Relaxed structures: P21/c XeF4(11-1) on P63/mmc AgCoO2(0001)

1 cell of XeF4(11-1) on 6 of AgCoO2(0001), with [101] along [1-210]; the film is strained by +3.5% and −3.6% in the plane and −0.1% along its normal. The learned potential PET-MAD placed the film on the substrate, for up to three pairs of terminations. DFT then relaxed up to 6 Å on each side of the interface, with the rest of the substrate held and the rest of the film rigid, and the same atoms of each slab alone.

The interface (24 Ag, 24 Co, 40 F, 48 O and 10 Xe atoms), relaxed in r2SCAN+rVV10:
146
Lattice="2.8529 4.9414 0 -5.7059 4.9414 0 0 0 57.6" pbc="T T F"
Ag -4.272 5.61 7.25
Ag -1.419 5.61 7.25
Ag 1.434 5.61 7.25
O 0 1.622 8.934
O -2.853 6.564 8.934
O 0 6.564 8.934
O -4.279 4.153 8.975
O -1.426 4.153 8.975
O 1.427 4.153 8.975
Co -0.002 0.002 9.93
Co -1.428 2.477 9.876
Co 1.425 2.477 9.876
Co -2.854 4.943 9.93
Co -0.002 4.943 9.93
Co -1.428 7.418 9.876
O -2.854 3.282 10.837
O -0.001 3.282 10.837
O -2.854 8.223 10.837
O -4.281 5.784 10.854
O -1.428 5.784 10.854
O 1.425 5.784 10.854
Ag -2.853 3.294 12.946
Ag 0 3.294 12.946
Ag -4.279 5.765 12.946
Ag -1.427 5.765 12.946
Ag 1.426 5.765 12.946
Ag -2.853 8.236 12.946
O -2.853 3.294 15.048
O 0 3.294 15.048
O -4.279 5.765 15.048
O -1.427 5.765 15.048
O 1.426 5.765 15.048
O -2.853 8.236 15.048
Co 0 0 16.007
Co -1.426 2.471 16.007
Co 1.427 2.471 16.007
Co -2.853 4.941 16.007
Co 0 4.941 16.007
Co -1.427 7.412 16.007
O 0 1.647 16.966
O -4.279 4.118 16.966
O -1.427 4.118 16.966
O 1.426 4.118 16.966
O -2.853 6.589 16.966
O 0 6.589 16.966
Ag 0 1.647 19.067
Ag -4.279 4.118 19.067
Ag -1.427 4.118 19.067
Ag 1.426 4.118 19.067
Ag -2.853 6.589 19.067
Ag 0 6.589 19.067
O 0 1.647 21.169
O -4.279 4.118 21.169
O -1.427 4.118 21.169
O 1.426 4.118 21.169
O -2.853 6.589 21.169
O 0 6.589 21.169
Co 0 0 22.128
Co -1.426 2.471 22.128
Co 1.427 2.471 22.128
Co -2.853 4.941 22.128
Co 0 4.941 22.128
Co -1.427 7.412 22.128
O -2.853 3.294 23.087
O 0 3.294 23.087
O -4.279 5.765 23.087
O -1.427 5.765 23.087
O 1.426 5.765 23.087
O -2.853 8.236 23.087
Ag -2.853 3.294 25.189
Ag 0 3.294 25.189
Ag -4.279 5.765 25.189
Ag -1.427 5.765 25.189
Ag 1.426 5.765 25.189
Ag -2.853 8.236 25.189
O -2.854 3.282 27.29
O -0.008 3.287 27.275
O -4.287 5.728 27.291
O 1.429 5.744 27.292
O -1.437 5.751 27.29
O -2.857 8.227 27.288
Co -1.424 2.46 28.248
Co -0.012 4.926 28.246
Co -4.29 7.383 28.218
Co -1.43 7.416 28.245
Co -2.859 4.904 28.28
Co -2.85 9.863 28.295
O -0.001 1.649 29.155
O -4.275 4.091 29.18
O -1.419 4.088 29.189
O 1.398 4.08 29.183
O -2.878 6.575 29.174
O 0.005 6.58 29.159
Ag 0.424 3.284 30.945
Ag -2.686 6.925 31.229
Ag -0.001 6.891 31.285
F 2.453 4.328 32.08
F -0.87 2.213 32.205
F -0.071 4.928 32.797
F -1.484 7.388 32.922
F -4.247 6.119 33.11
Xe 0.017 0.055 33.921
Xe -1.612 4.442 34.081
F 1.565 3.793 34.766
F -3.122 3.924 35.252
F 0.417 0.863 35.657
F 0.327 6.189 36.244
F -0.785 3.28 36.826
F -2.121 8.158 36.905
F -2.874 5.561 37.316
Xe -2.176 2.335 37.841
Xe -3.627 7.292 37.811
F 1.335 4.101 38.298
F 0.58 1.408 38.666
F -0.694 6.287 38.836
F -1.811 3.452 39.424
F -1.764 8.694 39.856
F -2.889 5.851 40.443
F 1.552 5.78 40.611
F 0.801 3.091 40.966
Xe 0.026 4.844 41.448
Xe -4.249 4.841 41.455
F -0.744 6.601 41.915
F -1.499 3.907 42.283
F -2.773 8.787 42.453
F -3.89 5.951 43.041
F -0.99 1.311 43.473
F 0.738 3.409 44.06
F -3.38 3.338 44.228
F -1.278 5.591 44.583
Xe -0.627 2.412 45.08
Xe -2.042 7.345 45.095
F -2.779 9.107 45.585
F -3.559 6.418 45.972
F 0.833 6.423 46.143
F -0.222 3.521 46.66
F -3.348 3.796 47.479
F -1.358 5.758 47.787
F 0.146 0.873 47.907
F -3.548 8.087 48.276
Xe 1.49 4.925 48.825
Xe -2.82 5.051 48.918
F -1.983 1.767 49.405
F -0.012 4.044 49.772
F -4.29 4.424 50.098
F -2.268 6.286 50.339

The strained slab of P21/c XeF4(11-1) alone (40 F and 10 Xe atoms), relaxed in r2SCAN+rVV10:
50
Lattice="2.8529 4.9414 0 -5.7059 4.9414 0 0 0 32" pbc="T T F"
F -3.416 8.423 7.14
F -4.316 5.363 7.479
F 0 5.652 7.743
F -0.812 3.003 8.085
Xe -1.493 4.75 8.642
Xe -2.91 9.602 8.601
F -2.222 6.497 9.162
F -2.991 3.829 9.522
F 1.339 3.901 9.685
F 0.434 0.93 10.077
F 0.225 6.206 10.811
F -0.858 3.308 11.351
F -2.16 8.197 11.47
F -2.924 5.547 11.852
Xe -3.668 7.29 12.348
Xe -2.228 2.352 12.387
F 1.299 4.101 12.848
F 0.544 1.408 13.216
F -0.73 6.287 13.386
F -1.846 3.452 13.974
F -1.799 8.695 14.406
F -2.924 5.851 14.994
F 1.516 5.78 15.161
F 0.766 3.091 15.517
Xe -4.284 4.841 16.006
Xe -0.009 4.844 15.998
F -0.78 6.601 16.465
F -1.535 3.907 16.833
F -2.809 8.787 17.003
F -3.925 5.951 17.591
F -1.025 1.311 18.023
F 0.703 3.409 18.611
F -3.416 3.338 18.778
F -1.313 5.591 19.134
Xe -0.662 2.413 19.631
Xe -2.077 7.345 19.645
F -2.814 9.107 20.136
F -3.594 6.418 20.522
F 0.797 6.423 20.693
F -0.258 3.521 21.21
F -3.383 3.796 22.029
F -1.393 5.758 22.338
F 0.11 0.873 22.458
F -3.583 8.087 22.826
Xe 1.455 4.925 23.375
Xe -2.855 5.052 23.468
F -2.018 1.767 23.956
F -0.047 4.044 24.322
F -4.325 4.424 24.648
F -2.304 6.286 24.89
